Relaxed structures: Fm-3m CdF2(111) on C2/c Ta2O5(111)

4 cells of CdF2(111) on 1 of Ta2O5(111), with [1-21] along [1-10]; the film is strained by +4.8% and −4.7% in the plane and +0.4% along its normal. The learned potential PET-MAD placed the film on the substrate, for up to three pairs of terminations. DFT then relaxed up to 6 Å on each side of the interface, with the rest of the substrate held and the rest of the film rigid, and the same atoms of each slab alone.

The interface (24 Cd, 48 F, 60 O and 24 Ta atoms), relaxed in r2SCAN+rVV10:
156
Lattice="6.841 0 0 -0.4338 7.3202 0 0 0 51.2" pbc="T T F"
O -0.031 6.255 6.715
O 2.839 6.934 6.857
O -0.086 2.358 7.145
O 1.905 4.12 7.33
O 4.901 4.379 7.489
Ta 0.032 4.457 7.522
Ta 0.146 0.578 7.668
O 3.639 2.031 8.162
Ta 3.546 0.095 8.498
Ta 3.426 3.82 8.507
O 5.511 0.101 8.609
O 1.539 0.635 8.889
O 0.149 4.944 9.238
O 2.741 5.662 9.417
O 1.956 3.201 10.06
O 4.515 3.847 10.202
O 3.564 0.957 10.675
Ta 1.607 1.492 10.936
O 6.51 1.545 10.899
Ta 1.417 5.087 10.909
O 1.004 6.838 11.26
O 4.975 6.304 11.487
Ta 5.091 0.754 11.9
O -0.039 4.292 11.873
Ta 4.903 4.379 11.917
O 2.853 4.939 12.219
O 1.89 2.042 12.636
O 4.461 2.63 12.766
O 3.679 0.176 13.395
O 6.249 0.764 13.524
O 4.853 5.187 13.941
Ta 3.056 2.04 14.235
Ta 2.823 5.728 14.206
O 0.914 5.825 14.219
O 2.722 3.805 14.659
O -0.146 3.226 14.802
O 1.661 1.205 15.242
Ta 6.361 4.99 15.226
Ta 6.593 1.302 15.255
O 4.563 1.843 15.52
O 3.167 6.266 15.937
O 5.737 6.854 16.066
O 4.956 4.4 16.695
O 0.685 4.988 16.825
O 6.564 2.092 17.242
Ta 4.534 2.632 17.506
O 2.625 2.729 17.52
Ta 4.332 6.265 17.536
O 4.432 0.709 17.959
O 1.564 0.13 18.102
Ta 1.23 1.894 18.526
O 2.938 5.43 18.543
Ta 1.029 5.527 18.556
O 5.84 6.068 18.82
O 4.878 3.171 19.237
O 0.607 3.759 19.367
O 6.666 1.304 19.996
O 2.396 1.893 20.126
O 1 6.316 20.542
Ta 6.061 3.178 20.848
Ta 5.792 6.861 20.81
O 3.887 6.941 20.857
O 5.704 4.93 21.27
O 2.828 4.384 21.378
O 4.67 2.336 21.843
Ta 2.753 2.405 21.841
Ta 2.474 6.112 21.849
O 0.712 3.017 22.188
O 6.576 0.037 22.537
O 2.314 0.702 22.672
O 1.072 5.508 23.363
O 3.624 6.249 23.509
O 2.855 3.341 23.669
Ta 0.836 0.005 24.2
Ta 0.749 3.699 24.217
O 0.657 1.828 24.483
O 5.727 3.878 24.595
O 4.31 1.589 25.228
Ta 3.921 3.435 25.217
Ta 3.787 6.931 25.212
O 5.786 6.908 25.246
O 1.837 7.052 25.503
O 1.822 3.792 25.779
O 4.011 5.218 26.067
F 3.987 3.116 27.235
F 3.701 7.299 27.339
F 0.43 1.621 27.415
F 0.18 5.343 27.429
Cd 1.437 3.508 28.034
Cd 1.295 7.153 27.987
Cd 4.868 5.283 28.167
Cd 5.197 1.586 28.34
F 2.637 5.279 28.76
F 2.761 1.651 28.901
F 6.048 3.507 28.983
F 5.869 7.101 29.03
F 1.432 3.428 30.399
F 1.273 7.01 30.389
F 4.726 5.213 30.494
F 4.977 1.567 30.566
Cd 2.668 1.567 31.21
Cd 2.483 5.232 31.201
Cd 6.013 3.422 31.283
Cd 5.804 7.04 31.288
F 0.446 1.583 32.015
F 3.702 3.407 32.027
F 0.216 5.253 32.041
F 3.5 7.064 32.035
F 2.604 1.496 33.562
F 5.916 3.326 33.562
F 2.387 5.156 33.562
F 5.699 6.986 33.562
Cd 0.339 1.514 34.347
Cd 3.651 3.344 34.347
Cd 0.122 5.174 34.347
Cd 3.434 7.004 34.347
F 4.914 1.533 35.132
F 1.385 3.363 35.132
F 4.697 5.193 35.132
F 1.168 7.023 35.132
F 0.324 1.496 36.679
F 3.636 3.326 36.679
F 0.107 5.156 36.679
F 3.419 6.986 36.679
Cd 4.9 1.514 37.464
Cd 1.371 3.344 37.464
Cd 4.683 5.174 37.464
Cd 1.154 7.004 37.464
F 2.633 1.533 38.249
F 5.946 3.363 38.249
F 2.417 5.193 38.249
F 5.729 7.023 38.249
F 4.833 1.453 39.779
F 1.304 3.283 39.779
F 4.616 5.113 39.779
F 1.087 6.943 39.779
Cd 2.553 1.463 40.568
Cd 5.865 3.293 40.568
Cd 2.336 5.123 40.568
Cd 5.648 6.953 40.568
F 0.277 1.476 41.34
F 3.589 3.306 41.34
F 0.06 5.136 41.34
F 3.372 6.966 41.34
F 2.475 1.403 42.876
F 5.787 3.233 42.876
F 2.258 5.063 42.876
F 5.571 6.893 42.876
Cd 0.198 1.403 43.677
Cd 3.51 3.233 43.677
Cd -0.019 5.063 43.677
Cd 3.293 6.893 43.677
F 4.711 1.392 44.475
F 1.182 3.222 44.475
F 4.494 5.052 44.475
F 0.965 6.882 44.475

The strained slab of Fm-3m CdF2(111) alone (24 Cd and 48 F atoms), relaxed in r2SCAN+rVV10:
72
Lattice="6.841 0 0 -0.4338 7.3202 0 0 0 30.24" pbc="T T F"
F 0.527 1.641 6.564
F 3.839 3.471 6.564
F 0.31 5.301 6.564
F 3.622 7.131 6.564
Cd 5.038 1.634 7.36
Cd 1.509 3.464 7.36
Cd 4.821 5.294 7.36
Cd 1.292 7.124 7.36
F 2.769 1.639 8.138
F 6.081 3.469 8.138
F 2.552 5.299 8.138
F 5.864 7.129 8.138
F 4.965 1.561 9.68
F 1.436 3.391 9.679
F 4.748 5.221 9.68
F 1.219 7.051 9.68
Cd 2.688 1.572 10.462
Cd 6 3.402 10.462
Cd 2.471 5.232 10.462
Cd 5.783 7.062 10.462
F 0.411 1.583 11.243
F 3.723 3.413 11.243
F 0.194 5.243 11.243
F 3.506 7.074 11.243
F 2.603 1.5 12.776
F 5.915 3.33 12.776
F 2.386 5.16 12.776
F 5.698 6.99 12.776
Cd 0.338 1.518 13.561
Cd 3.65 3.349 13.561
Cd 0.121 5.178 13.561
Cd 3.433 7.009 13.561
F 4.913 1.537 14.346
F 1.384 3.367 14.346
F 4.696 5.197 14.346
F 1.167 7.027 14.346
F 0.323 1.5 15.893
F 3.634 3.33 15.893
F 0.106 5.16 15.893
F 3.418 6.99 15.893
Cd 4.899 1.518 16.678
Cd 1.37 3.349 16.678
Cd 4.682 5.178 16.678
Cd 1.153 7.009 16.678
F 2.632 1.537 17.463
F 5.944 3.367 17.463
F 2.416 5.197 17.463
F 5.728 7.027 17.463
F 4.832 1.458 18.992
F 1.303 3.288 18.992
F 4.615 5.118 18.992
F 1.086 6.948 18.992
Cd 2.552 1.468 19.781
Cd 5.864 3.298 19.781
Cd 2.335 5.128 19.781
Cd 5.647 6.958 19.781
F 0.276 1.48 20.554
F 3.588 3.31 20.554
F 0.059 5.14 20.554
F 3.371 6.97 20.554
F 2.474 1.407 22.089
F 5.786 3.237 22.089
F 2.257 5.067 22.089
F 5.569 6.898 22.089
Cd 0.197 1.407 22.89
Cd 3.509 3.237 22.89
Cd -0.02 5.067 22.89
Cd 3.292 6.897 22.89
F 4.71 1.397 23.688
F 1.181 3.227 23.688
F 4.493 5.057 23.688
F 0.964 6.887 23.688
